Relaxed point defects in TiZn15Co16S32 (P-4)

Each is one defect in a periodic cell, named by the atoms that it adds and removes. Nearby atoms may have rearranged, and its site needn't be the most stable one. Unless it was free, the lattice is the bulk crystal's, which may come from another functional.

One S vacancy (Co16S31TiZn15), relaxed in r2SCAN:
63
Lattice="0 0 10.6216 10.6726 0 0 0 10.6726 0" pbc="T T T"
Co 8.067 2.71 0.039
Ti 0.036 10.605 0.025
Zn 5.273 10.608 0.053
Zn 0.384 5.721 0.256
Co 2.344 7.591 0.347
S 6.725 1.339 1.321
S 3.928 4.047 1.325
S 9.411 4.108 1.278
S 6.742 6.68 1.33
S 3.857 9.242 1.34
S 1.404 1.342 1.363
S 9.338 9.281 1.384
Zn 0.482 7.718 2.281
Co 2.595 5.469 2.53
Co 8.074 5.359 2.636
Zn 5.332 8.023 2.641
Zn 5.345 2.696 2.658
Zn 10.647 2.732 2.669
Co 2.691 10.65 2.681
Co 8.022 10.669 2.654
S 1.372 4.103 3.935
S 9.479 6.661 3.863
S 1.332 9.32 3.931
S 4.024 1.293 3.987
S 9.362 1.296 3.979
S 6.714 4.075 3.965
S 3.987 6.616 3.951
S 6.688 9.381 3.98
Zn 8.082 7.97 5.238
Zn 2.686 2.689 5.301
Zn 8.031 2.683 5.314
Co 5.356 5.342 5.298
Co 0.023 5.366 5.284
Zn 2.672 8.01 5.302
Co 0.034 10.643 5.279
Co 5.355 10.668 5.317
S 1.305 1.334 6.64
S 6.641 1.342 6.643
S 4.077 4.007 6.644
S 9.426 4.019 6.637
S 1.306 6.669 6.645
S 6.659 6.677 6.636
S 4.061 9.325 6.649
S 9.404 9.327 6.622
Zn 7.991 10.633 7.942
Co 0.043 2.713 7.998
Co 5.354 2.666 7.986
Zn 2.696 5.336 7.986
Zn 8.056 5.35 7.993
Co 5.315 7.977 8.005
Co 10.669 7.982 7.969
Zn 2.682 10.653 7.983
S 4.006 1.378 9.315
S 9.369 1.367 9.287
S 6.705 3.952 9.31
S 6.665 9.281 9.314
S 1.333 4.032 9.358
S 3.931 6.726 9.374
S 9.405 6.709 9.355
S 1.358 9.201 9.35
Co 2.667 2.695 10.609
Zn 5.347 5.36 10.605
Co 8.028 7.999 10.612
